Relaxed surfaces of V5B6 (Cmmm)

Miller indices refer to the conventional cell with roughly a = 3.0 Å, b = 21.2 Å, c = 3.0 Å. A slab's termination, or an adsorbate's site, needn't be the most stable one. Unless it was free, the lattice is the bulk crystal's, which may come from another functional.

A (131) slab with H added as an adsorbate (B48HV40), relaxed in RPBE with the first 44 atoms held:
89
Lattice="8.565 0 0 -1.149 11.1381 0 0 0 21.7146" pbc="T T F"
B 0.897 3.962 6.082
B 5.179 3.962 6.082
B -0.2 8.101 6.233
B 4.082 8.101 6.233
B 4.158 1.008 6.326
B 8.44 1.008 6.326
V 2.994 4.54 6.292
V 7.277 4.54 6.292
V 1.904 8.685 6.424
V 6.186 8.685 6.424
V 1.959 1.9 6.64
V 6.241 1.9 6.64
B -0.185 2.683 6.552
B 4.098 2.683 6.552
V 0.87 6.126 6.763
V 5.153 6.126 6.763
B 3.02 6.796 6.755
B 7.303 6.796 6.755
B 1.895 10.965 6.849
B 6.177 10.965 6.849
V -0.235 10.287 6.88
V 4.047 10.287 6.88
B 3.092 3.264 8.072
B 7.374 3.264 8.072
B 1.986 7.433 8.213
B 6.269 7.433 8.213
B 2.038 0.402 8.293
B 6.32 0.402 8.293
V 0.93 3.922 8.285
V 5.213 3.922 8.285
V -0.161 8.095 8.432
V 4.122 8.095 8.432
V -0.113 1.238 8.597
V 4.17 1.238 8.597
V 3.074 5.507 8.734
V 7.357 5.507 8.734
B 2.037 2.064 8.834
B 6.32 2.064 8.834
V 1.986 9.684 8.863
V 6.269 9.684 8.863
B 0.938 6.171 8.951
B 5.221 6.171 8.951
B -0.16 10.344 9.071
B 4.123 10.344 9.071
B 0.995 2.644 10.143
B 5.278 2.648 10.145
B -0.103 6.817 10.262
B 4.178 6.821 10.266
V 3.131 3.305 10.356
V 7.415 3.303 10.352
B 3.079 10.926 10.378
B 7.364 10.925 10.379
V 2.041 7.484 10.478
V 6.324 7.481 10.483
V 2.096 0.61 10.615
V 6.38 0.61 10.617
V 0.997 4.894 10.778
V 5.277 4.902 10.795
B -0.052 1.447 10.922
B 4.228 1.448 10.918
V -0.093 9.066 10.924
V 4.188 9.072 10.921
B 3.129 5.558 10.998
B 7.413 5.555 11.005
B 2.026 9.724 11.139
B 6.309 9.723 11.139
V 1.074 2.697 12.337
V 5.355 2.684 12.334
B 3.224 2.021 12.37
B 7.508 2.018 12.365
B 2.091 6.191 12.446
B 6.396 6.187 12.445
V -0.033 6.862 12.451
V 4.235 6.872 12.452
V -1.121 11.084 12.573
V 3.162 11.086 12.571
B 1.02 10.302 12.655
B 5.304 10.301 12.652
V 3.204 4.283 12.769
V 7.52 4.293 12.782
B 2.11 0.837 12.887
B 6.394 0.836 12.888
V 2.123 8.448 12.915
V 6.408 8.446 12.914
B 1.04 4.883 12.979
B 5.35 4.865 13.014
B -0.065 9.025 13.129
B 4.218 9.023 13.127
H 4.424 5.352 13.809

A (131) slab with H added as an adsorbate (B48HV40), relaxed in RPBE with the first 44 atoms held:
89
Lattice="8.565 0 0 -1.149 11.1381 0 0 0 21.7146" pbc="T T F"
B 0.897 3.962 6.082
B 5.179 3.962 6.082
B -0.2 8.101 6.233
B 4.082 8.101 6.233
B 4.158 1.008 6.326
B 8.44 1.008 6.326
V 2.994 4.54 6.292
V 7.277 4.54 6.292
V 1.904 8.685 6.424
V 6.186 8.685 6.424
V 1.959 1.9 6.64
V 6.241 1.9 6.64
B -0.185 2.683 6.552
B 4.098 2.683 6.552
V 0.87 6.126 6.763
V 5.153 6.126 6.763
B 3.02 6.796 6.755
B 7.303 6.796 6.755
B 1.895 10.965 6.849
B 6.177 10.965 6.849
V -0.235 10.287 6.88
V 4.047 10.287 6.88
B 3.092 3.264 8.072
B 7.374 3.264 8.072
B 1.986 7.433 8.213
B 6.269 7.433 8.213
B 2.038 0.402 8.293
B 6.32 0.402 8.293
V 0.93 3.922 8.285
V 5.213 3.922 8.285
V -0.161 8.095 8.432
V 4.122 8.095 8.432
V -0.113 1.238 8.597
V 4.17 1.238 8.597
V 3.074 5.507 8.734
V 7.357 5.507 8.734
B 2.037 2.064 8.834
B 6.32 2.064 8.834
V 1.986 9.684 8.863
V 6.269 9.684 8.863
B 0.938 6.171 8.951
B 5.221 6.171 8.951
B -0.16 10.344 9.071
B 4.123 10.344 9.071
B 0.995 2.648 10.142
B 5.278 2.646 10.143
V 3.13 3.304 10.348
V 7.415 3.306 10.348
B -0.103 6.818 10.274
B 4.178 6.817 10.265
B 3.079 10.926 10.379
B 7.362 10.926 10.377
V 2.039 7.475 10.492
V 6.324 7.483 10.482
V 2.094 0.613 10.614
V 6.377 0.612 10.615
V 1.001 4.9 10.795
V 5.28 4.894 10.782
B -0.056 1.449 10.914
B 4.229 1.45 10.918
V -0.094 9.069 10.925
V 4.188 9.068 10.921
B 3.138 5.548 10.993
B 7.414 5.556 10.999
B 2.024 9.728 11.139
B 6.306 9.728 11.136
V 1.068 2.686 12.33
V 5.356 2.698 12.334
B 3.224 2.023 12.365
B 7.506 2.02 12.36
B 2.112 6.17 12.547
B 6.375 6.192 12.454
V 4.239 6.85 12.456
V -0.044 6.859 12.487
V -1.125 11.091 12.571
V 3.16 11.1 12.573
B 1.019 10.312 12.664
B 5.301 10.307 12.655
V 3.218 4.291 12.776
V 7.491 4.294 12.781
B 2.109 0.845 12.884
B 6.391 0.843 12.886
V 2.129 8.474 12.904
V 6.398 8.452 12.904
B 1.045 4.812 12.991
B 5.323 4.879 12.981
B 4.214 9.03 13.12
B -0.087 9.055 13.125
H 1.405 6.961 13.551
